Relaxed surfaces of Bi2MgO6 (Pbcn)

Miller indices refer to the conventional cell with roughly a = 4.8 Å, b = 17.5 Å, c = 5.3 Å. A slab's termination, or an adsorbate's site, needn't be the most stable one. Unless it was free, the lattice is the bulk crystal's, which may come from another functional.

A (120) slab (16 Bi, 8 Mg and 48 O atoms), relaxed in r2SCAN with the first 30 atoms held:
72
Lattice="5.3166 0 0 0 19.9748 0 0 0 22.9683" pbc="T T F"
Bi 1.329 14.337 8.583
O 4.89 17.197 8.687
O 4.89 7.128 8.835
O 0.403 12.403 8.797
O 0.403 2.333 8.946
Mg 3.987 5.184 9.045
Mg 1.329 10.655 9.308
O 3.062 13.506 9.407
O 2.232 8.711 9.518
O 3.062 3.436 9.556
O 2.232 18.617 9.666
Bi 3.987 1.502 9.77
Bi 1.329 6.89 9.988
O 4.921 9.769 10.09
O 0.395 4.993 10.211
O 4.921 19.663 10.258
O 0.395 14.888 10.378
Bi 3.987 17.766 10.48
Bi 1.329 3.179 10.698
O 3.085 6.039 10.802
O 2.255 1.246 10.912
O 3.085 15.945 10.95
O 2.255 11.151 11.061
Mg 3.987 14.001 11.16
Mg 1.329 19.472 11.424
O 4.913 2.348 11.522
O 0.426 17.528 11.633
O 4.913 12.253 11.671
O 0.426 7.459 11.781
Bi 3.987 10.319 11.885
O 2.625 7.164 5.742
O 0.083 17.736 6.191
Bi 4.304 19.7 6.155
O 1.925 3.326 6.303
O 2.559 8.218 6.435
Bi 1.279 5.19 6.629
O 2.977 18.152 6.639
O 2.342 13.505 6.814
Mg 4.022 16.397 7.069
O 4.729 4.798 7.204
O 0.717 0.074 7.318
O 4.94 14.547 7.316
Mg 1.621 1.852 7.496
O 0.231 9.962 7.488
Bi 3.941 12.633 7.757
O 3.345 0.931 7.856
Bi 1.329 18.085 7.852
O 2.198 16.122 7.962
O 2.925 10.858 8.052
O 2.249 5.962 8.337
Bi 4.011 8.968 8.299
O 3.068 18.694 12.132
Bi 1.305 15.688 12.169
O 2.392 13.799 12.415
O 3.119 8.534 12.506
O 1.972 3.75 12.612
Bi 3.987 6.571 12.616
Bi 1.375 12.023 12.711
Mg 3.696 2.83 12.972
O 5.086 14.694 12.98
O 4.6 4.608 13.15
O 0.376 10.109 13.152
O 0.588 19.858 13.264
Mg 1.295 8.259 13.4
O 2.974 11.151 13.654
O 2.339 6.504 13.829
Bi 4.038 19.466 13.839
O 2.758 16.438 14.033
O 3.392 1.356 14.165
Bi 1.012 4.956 14.314
O 5.233 6.921 14.277
O 2.692 17.492 14.726

A (120) slab (16 Bi, 8 Mg and 48 O atoms), relaxed in r2SCAN with the first 21 atoms held:
72
Lattice="5.3166 0 0 0 19.9748 0 0 0 22.9683" pbc="T T F"
O 2.625 7.164 5.742
O 0.083 17.736 6.191
Bi 4.304 19.7 6.155
O 1.925 3.326 6.303
O 2.559 8.218 6.435
Bi 1.279 5.19 6.629
O 2.977 18.152 6.639
O 2.342 13.505 6.814
Mg 4.022 16.397 7.069
O 4.729 4.798 7.204
O 0.717 0.074 7.318
O 4.94 14.547 7.316
Mg 1.621 1.852 7.496
O 0.231 9.962 7.488
Bi 3.941 12.633 7.757
O 3.345 0.931 7.856
Bi 1.329 18.085 7.852
O 2.198 16.122 7.962
O 2.925 10.858 8.053
O 2.249 5.962 8.337
Bi 4.011 8.968 8.299
Bi 1.347 14.337 8.555
O 4.89 17.219 8.734
O 4.918 7.109 8.79
O 0.411 12.397 8.764
O 0.454 2.385 8.993
Mg 4.005 5.178 9.023
Mg 1.253 10.563 9.188
O 3.106 13.538 9.447
O 3.025 3.394 9.491
O 2.224 8.693 9.46
O 2.253 18.655 9.624
Bi 4.021 1.487 9.732
Bi 1.323 6.879 9.953
O 4.87 9.776 10.111
O 4.976 19.678 10.193
O 0.347 4.991 10.287
O 0.478 14.855 10.348
Bi 3.991 17.803 10.522
Bi 1.313 3.217 10.762
O 3.057 5.995 10.84
O 2.268 11.084 10.936
O 3.095 15.971 10.986
O 2.337 1.328 11.06
Mg 4.073 14.097 11.25
O 4.912 2.27 11.499
Mg 1.295 19.51 11.489
O 0.399 7.428 11.719
O 4.9 12.243 11.692
O 0.408 17.568 11.659
Bi 3.995 10.26 11.909
O 3.059 18.743 12.144
Bi 1.323 15.711 12.159
O 2.386 13.794 12.422
O 3.115 8.481 12.487
Bi 3.984 6.512 12.62
Bi 1.412 11.979 12.575
O 1.967 3.759 12.672
Mg 3.67 2.755 12.935
O 5.066 14.798 12.958
O 0.408 10.068 13.102
O 4.599 4.551 13.161
O 0.559 19.857 13.325
Mg 1.289 8.207 13.352
O 2.964 11.123 13.6
O 2.335 6.473 13.837
Bi 4.006 19.465 13.894
O 2.729 16.439 14.039
O 3.381 1.357 14.227
Bi 1.003 4.928 14.344
O 5.23 6.899 14.251
O 2.65 17.495 14.731

A (120) slab with H added as an adsorbate (16 Bi, 1 H, 8 Mg and 48 O atoms, net moment 1 μB), relaxed in r2SCAN with the first 21 atoms held:
73
Lattice="5.3166 0 0 0 19.9748 0 0 0 22.9683" pbc="T T F"
O 2.625 7.164 5.742
O 0.083 17.736 6.191
Bi 4.304 19.7 6.155
O 1.925 3.326 6.303
O 2.559 8.218 6.435
Bi 1.279 5.19 6.629
O 2.977 18.152 6.639
O 2.342 13.505 6.814
Mg 4.022 16.397 7.069
O 4.729 4.798 7.204
O 0.717 0.074 7.318
O 4.94 14.547 7.316
Mg 1.621 1.852 7.496
O 0.231 9.962 7.488
Bi 3.941 12.633 7.757
O 3.345 0.931 7.856
Bi 1.329 18.085 7.852
O 2.198 16.122 7.962
O 2.925 10.858 8.053
O 2.249 5.962 8.337
Bi 4.011 8.968 8.299
Bi 1.34 14.353 8.598
O 4.915 17.215 8.744
O 4.922 7.086 8.786
O 0.404 12.418 8.799
O 0.456 2.417 8.971
Mg 3.996 5.197 9.045
Mg 1.25 10.562 9.179
O 3.095 13.523 9.448
O 3.043 3.402 9.488
O 2.212 8.682 9.457
O 2.251 18.649 9.631
Bi 4.037 1.494 9.717
Bi 1.318 6.882 9.955
O 4.884 9.725 10.112
O 4.963 19.685 10.16
O 0.346 4.987 10.285
O 0.522 14.875 10.457
Bi 3.992 17.795 10.542
Bi 1.326 3.228 10.748
O 3.044 5.972 10.844
O 2.275 11.026 10.919
O 2.35 1.337 11.043
O 3.198 15.957 10.956
Mg 4.054 14.042 11.206
Mg 1.327 19.515 11.36
O 4.955 2.239 11.485
O 4.903 12.168 11.636
O 0.396 7.401 11.732
O 0.345 17.657 11.745
Bi 3.994 10.217 11.9
O 3.007 18.72 12.187
Bi 1.406 15.755 12.267
O 2.333 13.707 12.438
O 3.105 8.435 12.47
Bi 3.981 6.488 12.619
Bi 1.406 11.901 12.554
O 1.972 3.73 12.673
Mg 3.687 2.737 12.889
O 4.966 14.542 12.999
O 4.612 4.53 13.129
O 0.4 10.02 13.113
O 0.524 19.593 13.259
Mg 1.291 8.17 13.361
O 2.964 11.044 13.59
H 4.382 14.911 13.668
O 2.341 6.44 13.855
Bi 3.864 19.34 14.03
O 3.598 1.33 14.157
Bi 1 4.9 14.337
O 5.227 6.866 14.26
O 1.259 16.369 15.634
O 0.807 17.372 16.137

A (120) slab with H added as an adsorbate (16 Bi, 1 H, 8 Mg and 48 O atoms, net moment 1 μB), relaxed in r2SCAN with the first 21 atoms held:
73
Lattice="5.3166 0 0 0 19.9748 0 0 0 22.9683" pbc="T T F"
O 2.625 7.164 5.742
O 0.083 17.736 6.191
Bi 4.304 19.7 6.155
O 1.925 3.326 6.303
O 2.559 8.218 6.435
Bi 1.279 5.19 6.629
O 2.977 18.152 6.639
O 2.342 13.505 6.814
Mg 4.022 16.397 7.069
O 4.729 4.798 7.204
O 0.717 0.074 7.318
O 4.94 14.547 7.316
Mg 1.621 1.852 7.496
O 0.231 9.962 7.488
Bi 3.941 12.633 7.757
O 3.345 0.931 7.856
Bi 1.329 18.085 7.852
O 2.198 16.122 7.962
O 2.925 10.858 8.053
O 2.249 5.962 8.337
Bi 4.011 8.968 8.299
Bi 1.343 14.335 8.553
O 4.896 17.234 8.748
O 4.918 7.088 8.795
O 0.407 12.401 8.776
O 0.449 2.416 8.963
Mg 3.993 5.192 9.045
Mg 1.249 10.563 9.188
O 3.093 13.534 9.449
O 3.027 3.4 9.457
O 2.211 8.686 9.465
O 2.245 18.65 9.646
Bi 4.038 1.491 9.715
Bi 1.318 6.883 9.956
O 4.87 9.75 10.114
O 4.985 19.694 10.201
O 0.343 4.994 10.29
O 0.438 14.863 10.334
Bi 3.993 17.814 10.553
Bi 1.326 3.232 10.735
O 3.039 5.961 10.851
O 2.25 11.052 10.943
O 2.354 1.351 11.032
O 3.091 15.984 11.007
Mg 4.033 14.068 11.256
O 4.913 2.317 11.46
Mg 1.352 19.537 11.484
O 0.393 7.401 11.733
O 4.876 12.207 11.693
O 0.373 17.626 11.767
Bi 3.979 10.235 11.906
Bi 1.269 15.668 12.147
O 3.112 18.751 12.215
O 2.337 13.748 12.421
O 3.101 8.442 12.468
Bi 3.978 6.492 12.622
Bi 1.391 11.93 12.593
O 1.955 3.727 12.679
Mg 3.668 2.744 12.878
O 4.983 14.774 12.956
O 0.386 10.025 13.112
O 0.632 0.175 13.248
O 4.579 4.52 13.193
Mg 1.285 8.189 13.358
O 2.95 11.051 13.608
H 2.27 0.959 13.909
O 2.339 6.457 13.857
Bi 4.296 19.264 13.921
O 3.216 1.199 14.043
Bi 1.001 4.922 14.347
O 5.228 6.871 14.259
O 2.198 16.614 14.364
O 1.357 17.154 15.087

A (120) slab with H added as an adsorbate (16 Bi, 1 H, 8 Mg and 48 O atoms, net moment 1.1 μB), relaxed in r2SCAN with the first 21 atoms held:
73
Lattice="5.3166 0 0 0 19.9748 0 0 0 22.9683" pbc="T T F"
O 2.625 7.164 5.742
O 0.083 17.736 6.191
Bi 4.304 19.7 6.155
O 1.925 3.326 6.303
O 2.559 8.218 6.435
Bi 1.279 5.19 6.629
O 2.977 18.152 6.639
O 2.342 13.505 6.814
Mg 4.022 16.397 7.069
O 4.729 4.798 7.204
O 0.717 0.074 7.318
O 4.94 14.547 7.316
Mg 1.621 1.852 7.496
O 0.231 9.962 7.488
Bi 3.941 12.633 7.757
O 3.345 0.931 7.856
Bi 1.329 18.085 7.852
O 2.198 16.122 7.962
O 2.925 10.858 8.053
O 2.249 5.962 8.337
Bi 4.011 8.968 8.299
Bi 1.346 14.313 8.509
O 4.916 7.09 8.793
O 0.408 12.407 8.786
O 4.892 17.257 8.752
O 0.471 2.398 8.976
Mg 3.995 5.199 9.041
Mg 1.242 10.59 9.309
O 2.193 8.707 9.431
O 3.07 13.526 9.442
O 3.044 3.393 9.464
O 2.274 18.681 9.627
Bi 4.048 1.509 9.716
Bi 1.328 6.888 9.959
O 4.829 9.767 10.098
O 0.36 14.86 10.248
O 4.999 19.692 10.209
O 0.349 4.979 10.251
Bi 4.009 17.848 10.56
Bi 1.34 3.249 10.754
O 3.019 5.908 10.833
O 2.376 1.349 11.049
O 3.085 16.033 10.976
O 2.114 11.082 11.268
Mg 4.007 13.987 11.269
Mg 1.381 19.541 11.388
O 4.968 2.245 11.48
O 0.386 7.366 11.718
O 0.468 17.582 11.704
O 4.741 12.179 11.799
Bi 3.926 10.232 11.909
Bi 1.269 15.6 11.959
O 3.088 18.758 12.221
O 3.022 8.374 12.259
O 2.35 13.906 12.364
Bi 3.953 6.509 12.596
O 1.971 3.72 12.683
Mg 3.708 2.765 12.885
O 5.022 14.901 12.941
Bi 1.199 12.024 13.005
O 4.614 4.553 13.097
O 0.245 9.922 13.169
Mg 1.273 8.211 13.322
O 0.618 19.711 13.303
O 2.331 6.469 13.859
O 2.937 10.577 13.87
Bi 3.988 19.365 14.064
O 3.724 1.361 14.175
O 5.202 6.881 14.246
Bi 0.971 4.951 14.34
H 3.653 10.682 14.507
O 1.847 16.523 14.924
O 0.881 16.803 15.589
